Relaxed structures: amorphous Al83Hf17 oxynitride with 43% N

A learned potential made each cell by melting and quenching, and DFT then relaxed it at 0 K.

A cell of the glass, with its volume free (Al36Hf7N24O32), relaxed in r2SCAN+rVV10:
99
Lattice="10.3278 0 0 0 10.3278 0 0 0 10.3278" pbc="T T T"
Al 8.726 2.083 0.226
N 10.176 5.756 0.163
O 4.819 4.047 0.522
Al 0.766 4.17 0.494
O 4.499 10.232 0.463
Al 0.267 10.311 0.599
Hf 5.384 1.786 0.715
N 2.355 6.888 0.935
N 7.735 4.996 1.082
Al 5.917 5.404 1.094
N 5.507 7.234 1.114
Al 7.14 8.317 1.051
N 1.757 0.949 1.236
O 10.069 2.867 1.273
N 7.413 2.009 1.597
O 2.021 3.895 1.843
Al 9.065 6.079 1.818
O 8.732 7.826 1.786
Al 3.393 0.228 1.901
Al 3.769 7.451 1.899
O 9.433 10.27 2.004
O 6.754 9.588 2.317
N 4.22 1.844 2.416
Al 1.077 2.394 2.38
Al 7.357 3.655 2.363
Al 1.523 6.376 2.464
Al 7.905 0.636 2.698
Hf 3.9 3.792 2.684
N 5.739 4.631 2.757
O 0.088 5.395 2.84
N 3.75 9.036 3
Al 9.831 8.879 3.114
O 3.121 6.232 3.297
O 0.917 7.826 3.335
Al 5.557 8.89 3.464
O 8.238 6.164 3.727
O 0.704 10.172 4.019
Al 6.635 5.412 4.081
O 5.965 7.266 4.109
N 0.659 2.786 4.184
N 7.805 3.757 4.162
N 8.264 0.971 4.532
Hf 9.618 4.595 4.57
O 8.754 8.729 4.556
O 3.816 4.246 4.733
Hf 2.175 8.95 4.664
Al 10.186 1.189 4.839
Al 3.122 5.86 5.031
O 5.993 9.693 5.004
Al 7.209 2.374 5.193
Al 8.276 7.188 5.164
O 5.388 2.002 5.281
Al 7.765 9.821 5.593
O 3.141 0.149 5.688
O 1.53 5.389 5.652
Al 1.408 3.548 5.838
O 6.379 5.552 5.835
Al 4.887 0.387 5.904
O 9.488 6.207 5.904
Al 5.589 7.194 5.863
N 3.77 7.255 6.03
Al 4.29 3.206 6.061
O 1.156 8.409 6.286
O 10.064 3.683 6.49
O 7.185 7.909 6.485
N 0.304 0.958 6.625
N 2.704 2.816 6.815
Al 2.135 1.103 6.919
Al 0.498 6.864 6.882
N 7.434 2.761 6.977
Al 6.776 4.572 7.311
O 8.243 10.252 7.288
N 5.392 0.316 7.646
N 5.168 3.723 7.561
Hf 9.257 2.244 7.684
Al 3.353 7.146 7.871
O 9.597 7.843 7.917
Al 5.86 2.096 8.078
Hf 0.145 9.73 8.141
Al 7.902 7.442 8.179
O 1.649 6.705 8.28
N 7.597 5.709 8.437
N 2.16 0.305 8.568
Al 6.972 10.147 8.556
N 4.466 6.03 8.82
O 4.013 8.539 8.774
Al 3.992 10.313 8.949
Hf 3.757 4.121 8.998
O 8.973 3.381 9.349
O 6.924 1.423 9.441
N 4.131 2.006 9.414
N 9.669 0.811 9.513
N 6.975 8.513 9.463
O 1.762 3.42 9.563
Al 5.243 7.52 9.582
Al 2.275 1.703 9.817
Al 8.597 5.048 9.753
Al 1.083 7.089 10.003
O 0.551 8.797 10.063

A cell of the glass, with its volume free (Al36Hf7N24O32), relaxed in r2SCAN+rVV10:
99
Lattice="10.4241 0 0 0 10.4241 0 0 0 10.4241" pbc="T T T"
N 4.852 3.744 0.138
Al 9.622 7.146 0.125
N 1.227 0.34 0.198
N 8.15 3.777 0.286
O 8.525 0.869 0.599
N 7.944 7.066 0.837
Al 4.785 5.417 0.952
N 2.749 2.298 1.339
Al 7.883 5.3 1.292
N 5.669 1.153 1.458
Al 8.629 2.398 1.548
Hf 1.727 4.171 1.473
O 0.249 6.39 1.454
O 6.006 8.714 1.483
Al 4.666 9.922 1.473
Al 4.514 2.633 1.571
Al 1.242 1.313 1.894
N 10.415 2.691 1.892
N 3.21 5.744 1.853
Hf 1.899 7.525 2.037
N 6.208 5.444 2.124
O 3.193 9.255 2.255
Al 6.609 7.323 2.518
N 8.738 5.018 2.895
O 0.083 8.295 2.951
Al 6.001 1.467 3.231
N 7.599 2.461 3.229
Al 9.586 6.676 3.217
Al 10.027 3.818 3.317
O 4.97 3.03 3.367
Al 7.013 4.284 3.389
O 1.201 4.534 3.434
N 1.449 0.573 3.63
Al 3.853 6.226 3.643
Al 3.135 10.159 3.848
O 2.333 7.119 3.9
O 5.31 7.267 3.852
O 7.853 7.536 3.908
N 4.962 0.227 4.023
Al 0.153 9.723 3.987
N 8.897 10.388 4.28
Al 8.554 1.684 4.629
O 9.978 2.767 4.711
O 10.202 6.266 4.846
Al 4.165 3.419 5.023
O 6.765 5.021 4.957
Al 8.11 8.999 5.032
Al 1.088 1.826 5.059
N 3.745 5.178 5.084
O 2.552 2.739 5.169
Al 6.456 6.804 5.152
Hf 1.756 5.193 5.366
O 3.273 9.293 5.411
O 0.705 9.091 5.58
Al 4.987 9.693 5.561
O 6.473 8.69 5.795
Al 10.382 7.5 6.047
O 7.728 1.864 6.268
N 5.212 3.204 6.614
N 0.353 1.334 6.701
N 8.959 8.508 6.665
N 1.479 6.852 6.82
Al 2.411 8.489 6.769
Hf 7.014 4.462 6.91
O 6.939 6.528 6.89
O 5.196 0.211 7.053
Al 6.113 1.684 7.129
Al 10.274 9.956 7.075
N 1.416 4.136 7.236
Al 7.341 8.194 7.471
Al 9.121 1.943 7.563
O 8.692 3.747 7.813
N 3.928 8.199 7.785
Al 1.256 2.439 7.894
O 1.342 9.414 7.996
O 9.076 0.272 8.347
Hf 4.146 3.795 8.441
Hf 1.267 5.669 8.454
Al 4.801 9.575 8.469
O 6.075 4.715 8.616
O 2.84 2.182 8.726
N 6.531 1.93 8.892
O 3.271 5.523 8.884
N 6.608 8.995 8.983
O 10.229 2.316 9.101
O 9.724 5.934 9.2
Al 3.724 7.198 9.239
Al 9.581 4.039 9.494
Al 1.335 9.128 9.727
Al 6.561 3.498 9.846
Al 9.904 0.551 9.922
O 0.94 4.325 10.096
O 10.075 8.75 10.064
N 4.277 10.323 10.065
Hf 6.685 0.44 10.165
Al 2.875 1.153 10.199
O 2.269 7.702 10.227
O 5.094 6.812 10.278
Al 6.532 7.828 10.389

A cell of the glass, with its volume free (Al34Hf8N24O31), relaxed in r2SCAN+rVV10:
97
Lattice="10.4604 0 0 0 10.4604 0 0 0 10.4604" pbc="T T T"
O 6.556 3.096 0.033
O 8.527 4.684 0.017
Al 2.858 2.158 0.125
Al 1.964 8.264 0.124
O 7.99 7.729 0.17
N 0.492 7.154 0.288
Al 8.11 2.147 0.459
O 0.678 3.704 0.506
Al 4.453 9.747 0.465
N 7.152 0.61 0.801
Al 5.674 1.799 0.791
O 0.552 10.411 0.867
N 2.95 9.176 1.366
N 6.732 5.547 1.714
Al 8.416 4.672 1.835
Al 7.769 7.185 1.897
N 2.445 2.038 2.006
O 8.678 2.921 2.027
Al 1.323 3.634 2.123
Al 0.395 6.803 2.14
O 5.347 9.65 2.137
N 1.664 5.457 2.16
O 5.414 2.253 2.448
O 9.218 6.134 2.393
Al 7.005 10.243 2.453
Hf 1.63 10.456 2.472
Al 4.025 8.657 2.82
N 7.978 8.772 2.8
O 4.265 6.91 3.003
Al 3.811 2.546 3.151
N 0.674 8.295 3.313
Al 2.92 5.809 3.37
O 10.337 0.6 3.499
Al 9.277 2.05 3.537
O 0.371 3.223 3.502
O 3.851 4.301 3.474
O 7.593 1.057 3.588
Hf 5.738 5.365 3.585
Hf 9.445 9.271 3.996
Al 6.239 2.139 4.161
O 6.97 3.818 4.172
N 3.106 9.538 4.187
O 6.732 6.817 4.251
Al 1.899 8.196 4.719
N 4.414 1.9 4.79
O 2.564 6.53 5.002
O 9.284 2.706 5.245
Al 0.467 3.398 5.23
Al 4.235 0.091 5.272
Al 7.108 8.064 5.347
O 8.903 7.992 5.51
N 5.995 9.674 5.521
Al 7.817 3.523 5.798
O 6.791 2.094 5.946
N 4.892 4.997 6.029
O 8.79 10.368 5.983
Al 4.048 3.252 6.08
O 0.296 4.958 6.062
N 2.009 2.904 6.283
O 1.282 8.558 6.332
Al 7.189 0.474 6.403
Al 3.5 6.15 6.547
N 7.925 4.814 7.004
O 6.586 7.409 6.973
Hf 9.871 9.062 7.085
N 3.596 0.135 7.18
Al 6.315 5.6 7.207
Al 9.547 5.524 7.33
O 0.627 0.35 7.392
Al 2.067 1.374 7.364
Al 1.438 4.355 7.359
Hf 5.38 8.954 7.44
N 3.779 7.698 7.521
Al 2.499 9.037 7.572
O 4.492 2.769 7.829
O 9.603 7.162 7.997
N 6.486 0.246 8.133
N 2.833 5.212 8.053
Al 4.832 1.121 8.416
N 0.23 4.771 8.638
Al 4.205 4.261 8.801
N 5.59 5.512 9.032
N 9.24 9.457 9.036
O 1.895 1.755 9.136
O 1.746 9.194 9.122
Al 4.5 7.062 9.266
Hf 0.17 0.52 9.468
N 9.292 2 9.614
Al 9.838 3.692 9.744
Al 9.531 7.686 9.715
N 5.366 8.69 9.668
Hf 7.315 9.656 9.783
Hf 1.708 5.373 10.117
N 4.355 1.051 10.252
O 3.376 3.849 10.326
O 3.11 6.89 10.285
Al 6.704 4.895 10.389

A cell of the glass, with its volume free (Al36Hf7N24O32), relaxed in r2SCAN+rVV10:
99
Lattice="10.4473 0 0 0 10.4473 0 0 0 10.4473" pbc="T T T"
O 10.021 7.304 0.04
Al 3.669 4.302 0.142
O 4.317 6.066 0.141
Hf 6.366 6.605 0.131
Hf 5.862 10.382 0.21
Al 2.23 1.332 0.416
O 7.63 9.351 0.429
Al 6.485 3.397 0.608
Al 3.547 7.59 0.675
O 3 2.731 1.109
O 5.143 8.306 1.087
O 5.041 3.947 1.462
Al 8.89 2.338 1.559
Al 9.417 6.819 1.607
Al 1.695 5.673 1.658
N 7.591 6.524 1.729
O 4.798 0.249 1.89
N 1.809 0.361 2.013
Al 8.507 9.4 2.005
O 7.503 3.278 2.093
N 2.472 7.314 2.213
O 10.444 2.851 2.416
O 0.069 5.526 2.409
N 8.973 0.706 2.479
Al 3.781 3.336 2.568
O 2.963 4.897 2.736
N 9.923 8.312 2.685
Al 5.212 8.977 2.757
Al 0.322 1.145 2.928
Al 3.478 0.57 3
Hf 1.543 8.942 3.101
O 6.952 9.501 3.105
Al 6.817 6.509 3.408
O 5.184 7.222 3.422
Al 3.532 6.47 3.527
Al 10.406 4.177 3.642
Al 7.191 3.532 3.828
Al 7.722 0.493 3.911
N 3.76 9.422 3.92
N 3.706 2.132 4.003
O 8.829 3.973 4.37
O 8.195 7.014 4.447
Al 9.927 7.432 4.421
N 6.41 5.056 4.53
N 0.91 0.84 4.632
N 6.867 1.95 4.663
O 1.313 3.694 4.723
Al 2.102 2.134 5.057
N 0.903 8.459 5.079
Al 5.106 1.992 5.343
Al 8.374 5.432 5.314
N 3.125 6.11 5.3
O 8.587 10.438 5.393
N 10.312 5.878 5.475
Al 4.649 9.311 5.542
Al 4.919 5.195 5.737
Al 1.562 5.106 5.776
Hf 0.092 10.16 6.105
Al 2.16 7.603 6.218
N 5.368 0.433 6.309
N 4.846 3.481 6.428
O 6.136 8.357 6.39
Hf 7.716 1.42 6.685
O 3.521 8.591 6.672
O 2.483 2.02 6.819
O 8.102 5.953 6.973
Al 6.741 7.001 7.349
O 9.612 1.4 7.423
O 2.106 4.517 7.39
O 5.482 5.792 7.351
Al 9.834 6.429 7.378
Al 3.411 3.375 7.49
Al 6.054 9.745 7.536
O 7.405 3.203 7.662
N 1.231 7.011 7.734
N 1.35 10.01 7.744
O 9.36 8.227 7.803
Al 5.827 4.132 8.109
O 7.565 10.375 8.131
Al 1.836 1.218 8.246
Hf 3.339 9.409 8.55
N 10.029 4.872 8.654
Al 1.382 5.497 8.707
O 4.241 3.68 9.012
Al 8.383 4.073 8.972
O 7.192 7.544 8.984
Al 8.305 9.022 9.145
N 5.245 9.374 9.062
Al 9.755 1.309 9.24
Hf 0.582 8.472 9.195
O 3.209 0.822 9.418
N 0.993 2.008 9.623
N 6.78 4.703 9.728
O 9.724 10.055 9.704
Al 0.305 3.676 9.987
N 2.448 8.428 10.007
N 9.039 2.78 10.232
O 6.342 1.789 10.399
N 1.797 4.881 10.429

A cell of the glass, with its volume free (Al36Hf7N24O32), relaxed in r2SCAN+rVV10:
99
Lattice="10.4735 0 0 0 10.4735 0 0 0 10.4735" pbc="T T T"
N 0.163 3.276 0.141
Al 8.021 2.049 0.296
Hf 4.406 5.232 0.429
O 3.067 3.668 0.502
Al 6.448 8.31 0.487
O 6.266 2.048 0.61
N 0.302 6.136 0.628
O 5.158 7.196 0.749
Al 9.093 9.473 0.812
O 5.771 9.914 0.755
O 1.737 8.625 0.949
Al 3.556 8.148 0.98
Al 8.93 6.517 1.085
O 3.032 6.419 1.435
N 8.01 8.105 1.521
Hf 9.981 3.855 1.925
O 1.9 1.509 2.085
N 8.377 2.51 2.115
N 5.217 4.277 2.083
Al 1.457 6.077 2.099
O 10.023 10.272 2.156
Al 6.34 2.742 2.325
O 3.669 9.466 2.253
Hf 2.938 3.14 2.427
Hf 1.684 10.044 2.406
Al 5.393 10.146 2.515
O 9.053 5.627 2.608
O 5.032 1.411 2.839
O 7.341 10.448 2.873
Al 8.785 0.924 2.961
N 1.263 4.304 2.982
Al 7.586 8.692 3.266
N 0.953 7.152 3.432
O 5.822 8.714 3.528
Al 5.826 4.985 3.697
Al 9.686 6.808 3.921
O 6.802 6.388 4.193
O 3.488 3.036 4.352
N 6.356 3.281 4.352
Al 4.94 2.042 4.488
N 8.995 8.46 4.46
N 1.578 9.822 4.54
O 9.37 0.865 4.635
O 4.408 5.673 4.641
Al 1.954 7.874 4.697
Al 0.708 4.537 4.805
O 3.623 8.407 4.997
Al 10.259 9.837 4.979
Hf 5.391 7.488 5.137
O 9.78 5.625 5.208
O 10.301 3.154 5.521
Al 3.625 4.352 5.526
Al 3.179 10.053 5.614
N 4.492 0.871 5.794
Al 9.139 1.914 6.062
N 1.968 4.611 6.11
Al 6.624 3.373 6.183
Al 8.483 8.565 6.25
O 1.485 7.321 6.313
N 6.692 9.135 6.396
O 7.352 1.701 6.479
Al 6.039 0.341 6.817
N 4.87 3.696 6.812
Al 9.115 5.501 6.844
N 10.018 9.551 6.853
Al 0.888 3.256 7.149
O 7.685 4.435 7.145
N 5.001 6.963 7.275
N 8.285 7.09 7.311
O 2.727 9.591 7.302
Al 4.06 2.073 7.413
Al 1.133 8.721 7.361
Al 1.685 5.817 7.524
O 10.071 1.871 7.561
Al 6.516 7.838 7.687
N 0.076 4.922 7.942
Al 4.727 5.181 7.935
N 2.376 2.47 8.031
N 5.056 0.748 8.384
Al 3.537 7.459 8.458
Hf 9.92 0.208 8.723
O 1.575 7.607 8.673
N 3.18 5.671 8.768
Al 7.448 4.481 9.012
Al 3.142 10.32 8.993
Al 8.576 7.392 9.079
O 5.763 4.848 9.348
O 6.976 8.212 9.316
N 1.259 0.207 9.36
O 8.115 2.976 9.363
Al 10.218 4.866 9.737
O 3.731 8.727 9.674
N 9.739 8.598 9.788
N 8.467 5.726 9.935
Hf 1.884 2.184 9.961
Al 5.284 0.876 10.219
Al 0.794 7.739 10.253
O 8.602 0.442 10.366
O 3.53 0.974 10.425

A cell of the glass, with its volume free (Al37Hf8N25O34), relaxed in r2SCAN+rVV10:
104
Lattice="10.4927 0 0 0 10.4927 0 0 0 10.4927" pbc="T T T"
N 3.146 3.436 0.04
O 2.626 0.293 0.129
O 8.389 2.831 0.089
Al 8.797 1.018 0.188
Al 1.354 4.051 0.165
Al 6.8 9.704 0.192
Al 6.597 2.616 0.41
O 1.676 5.804 0.369
Al 7.531 6.675 0.409
O 8.572 5.224 0.485
O 3.194 7.832 0.844
N 6.783 0.888 0.974
N 8.027 8.45 1.029
O 5.362 8.864 1.297
N 0.258 3.462 1.463
O 9.541 0.339 1.694
O 5.504 3.208 1.749
Al 9.012 3.867 1.688
Al 3.762 3.632 1.754
Hf 10.074 8.838 1.78
Hf 3.402 9.777 1.758
Al 2.434 6.469 1.854
O 6.717 6.353 2.145
O 4.423 0.773 2.486
O 1.439 9.866 2.53
Al 6.111 1.629 2.593
N 7.965 2.59 2.74
N 3.675 5.323 2.727
O 2.694 2.614 2.806
N 1.08 7.305 2.774
Hf 7.068 8.212 2.816
Al 1.051 3.22 3.011
Al 9.191 1.279 3.149
Al 5.446 5.654 3.129
O 8.958 4.945 3.196
N 8.985 8.054 3.576
O 3.421 9.048 3.819
Hf 10.198 6.284 3.92
Al 1.664 8.703 3.889
O 0.157 1.994 3.974
Al 7.881 3.829 4.047
O 1.227 4.702 3.957
O 6.2 9.529 4.2
Hf 3.555 1.53 4.301
O 5.462 7.12 4.293
O 8.505 0.252 4.404
N 5.69 1.731 4.478
N 6.327 4.689 4.499
Al 2.836 5.075 4.653
Al 4.776 8.681 4.868
Al 6.859 0.451 5.102
N 3.554 3.417 5.274
Al 5.399 3.358 5.34
N 0.673 8.726 5.449
O 8.688 3.153 5.482
Al 6.407 6.222 5.557
Hf 8.851 8.882 5.616
Al 10.298 2.362 5.657
O 10.482 6.016 5.838
N 2.885 6.529 5.866
N 2.575 0.803 5.994
N 7.83 7.217 6.099
Al 1.236 7.196 6.439
Al 1.074 10.127 6.595
O 10.27 0.862 6.675
N 4.616 8.944 6.688
Al 2.541 2.74 6.844
O 6.319 2.952 6.814
N 0.757 3.41 6.793
N 7.301 10.358 6.763
Al 7.991 3.334 7.085
Al 4.147 7.145 7.105
N 5.7 5.946 7.283
Al 10.442 5.041 7.377
Al 3.428 10.286 7.368
O 9.554 9.176 7.612
Al 7.548 6.406 7.74
Al 5.888 9.82 7.837
Al 8.73 0.328 7.872
O 3.899 3.496 7.88
N 8.566 4.848 7.879
O 8.819 2.179 8.078
Al 5.306 2.412 8.109
N 1.951 9.438 8.138
N 0.518 6.695 8.174
Al 0.241 2.293 8.342
N 4.625 0.795 8.434
O 1.981 1.825 8.45
N 3.727 6.896 8.903
Al 9.716 7.993 8.899
Hf 4.721 5.08 8.972
O 8.172 7.192 9.194
O 0.192 3.919 9.264
O 6.01 3.37 9.435
O 5.835 8.895 9.351
Hf 1.844 7.384 9.526
O 8.023 10.435 9.471
O 10.367 0.984 9.605
Al 8.944 4.219 9.563
Al 1.167 10.244 9.64
Al 3.222 1.742 9.695
O 5.853 6.239 10.296
Al 4.815 7.745 10.312
N 0.307 8.678 10.31
